Relaxed structures: Fm-3m Ag(111) on R-3m RbLaS2(0001)

9 cells of Ag(111) on 4 of RbLaS2(0001), with [1-10] along [1-210]; the film is strained by −0.8% and −0.8% in the plane and +0.8% along its normal. The learned potential PET-MAD placed the film on the substrate, for up to three pairs of terminations. DFT then relaxed up to 6 Å on each side of the interface, with the rest of the substrate held and the rest of the film rigid, and the same atoms of each slab alone.

The interface (Ag45La12Rb12S24), relaxed in r2SCAN+rVV10:
93
Lattice="-8.5906 0 0 4.2953 -7.4397 0 0 0 48" pbc="T T F"
Rb -2.185 -3.741 6.533
Rb -4.333 -0.021 6.533
S -0.038 -4.979 8.485
S -4.275 -4.946 8.547
S -2.186 -1.259 8.485
S -6.423 -1.226 8.547
La 2.159 -6.192 9.991
La 0.011 -2.472 9.991
La -2.172 -6.21 10.076
La -4.32 -2.49 10.076
S 0.022 -7.424 11.566
S -2.126 -3.704 11.566
S 2.119 -3.734 11.559
S -0.028 -0.014 11.559
Rb -4.295 -4.96 13.8
Rb 0 -4.96 13.8
Rb -6.443 -1.24 13.8
Rb -2.148 -1.24 13.8
S -2.148 -6.2 16.076
S 2.148 -6.2 16.076
S -4.295 -2.48 16.076
S 0 -2.48 16.076
La -2.148 -3.72 17.603
La 2.148 -3.72 17.603
La -4.295 0 17.603
La 0 0 17.603
S -4.295 -4.96 19.13
S 0 -4.96 19.13
S -6.443 -1.24 19.13
S -2.148 -1.24 19.13
Rb -2.148 -6.2 21.407
Rb 2.148 -6.2 21.407
Rb -4.295 -2.48 21.407
Rb 0 -2.48 21.407
S -2.174 -3.734 23.639
S -4.323 -0.014 23.64
S -4.264 -7.42 23.666
S -6.412 -3.7 23.666
La 0.013 -4.95 25.142
La -2.135 -1.23 25.141
La -4.31 -4.965 25.249
La -6.459 -1.246 25.252
S 2.115 -6.218 26.643
S -0.035 -2.499 26.645
S -2.106 -6.173 26.718
S -4.254 -2.453 26.717
Rb 0.053 -7.405 28.741
Rb -2.108 -3.691 28.744
Ag -5.07 -5.34 31.971
Ag -2.206 -5.346 32.018
Ag 0.653 -5.341 32.003
Ag -6.502 -2.861 31.973
Ag -3.642 -2.857 32.018
Ag -0.774 -2.86 32.026
Ag -7.934 -0.38 31.972
Ag -2.208 -0.384 32.003
Ag -5.077 -0.385 32.058
Ag -2.222 -6.989 34.385
Ag 0.655 -6.986 34.386
Ag 3.515 -6.986 34.362
Ag -3.649 -4.511 34.374
Ag -0.781 -4.509 34.383
Ag 2.083 -4.507 34.362
Ag -5.082 -2.036 34.385
Ag -2.214 -2.027 34.383
Ag 0.654 -2.025 34.367
Ag -3.614 -6.18 36.725
Ag -0.75 -6.18 36.725
Ag 2.113 -6.18 36.725
Ag -5.046 -3.7 36.725
Ag -2.182 -3.7 36.725
Ag 0.681 -3.7 36.725
Ag -6.478 -1.22 36.725
Ag -3.614 -1.22 36.725
Ag -0.75 -1.22 36.725
Ag -5.045 -5.357 39.092
Ag -2.182 -5.357 39.092
Ag 0.682 -5.357 39.092
Ag -6.477 -2.877 39.092
Ag -3.614 -2.877 39.092
Ag -0.75 -2.877 39.092
Ag -7.909 -0.397 39.092
Ag -5.045 -0.397 39.092
Ag -2.182 -0.397 39.092
Ag -2.183 -7.007 41.471
Ag 0.681 -7.007 41.471
Ag 3.545 -7.007 41.471
Ag -3.614 -4.527 41.471
Ag -0.751 -4.527 41.471
Ag 2.113 -4.527 41.471
Ag -5.046 -2.047 41.471
Ag -2.183 -2.047 41.471
Ag 0.681 -2.047 41.471

The strained slab of Fm-3m Ag(111) alone (Ag45), relaxed in r2SCAN+rVV10:
45
Lattice="-8.5906 0 0 4.2953 -7.4397 0 0 0 23.04" pbc="T T F"
Ag -5.069 -5.332 6.774
Ag -2.205 -5.332 6.774
Ag 0.658 -5.332 6.774
Ag -6.501 -2.852 6.774
Ag -3.637 -2.852 6.774
Ag -0.773 -2.852 6.774
Ag -7.932 -0.372 6.774
Ag -5.069 -0.372 6.774
Ag -2.205 -0.372 6.774
Ag -2.205 -6.985 9.153
Ag 0.658 -6.985 9.153
Ag 3.522 -6.985 9.153
Ag -3.637 -4.505 9.153
Ag -0.773 -4.505 9.153
Ag 2.09 -4.505 9.153
Ag -5.069 -2.025 9.153
Ag -2.205 -2.025 9.153
Ag 0.658 -2.025 9.153
Ag -3.637 -6.158 11.521
Ag -0.774 -6.158 11.521
Ag 2.09 -6.158 11.521
Ag -5.069 -3.678 11.521
Ag -2.206 -3.678 11.521
Ag 0.658 -3.678 11.521
Ag -6.501 -1.198 11.521
Ag -3.637 -1.198 11.521
Ag -0.774 -1.198 11.521
Ag -5.069 -5.335 13.888
Ag -2.205 -5.335 13.888
Ag 0.659 -5.335 13.888
Ag -6.5 -2.855 13.888
Ag -3.637 -2.855 13.888
Ag -0.773 -2.855 13.888
Ag -7.932 -0.375 13.888
Ag -5.069 -0.375 13.888
Ag -2.205 -0.375 13.888
Ag -2.206 -6.985 16.266
Ag 0.658 -6.985 16.266
Ag 3.521 -6.985 16.266
Ag -3.638 -4.505 16.266
Ag -0.774 -4.505 16.266
Ag 2.089 -4.505 16.266
Ag -5.069 -2.025 16.266
Ag -2.206 -2.025 16.266
Ag 0.658 -2.025 16.266
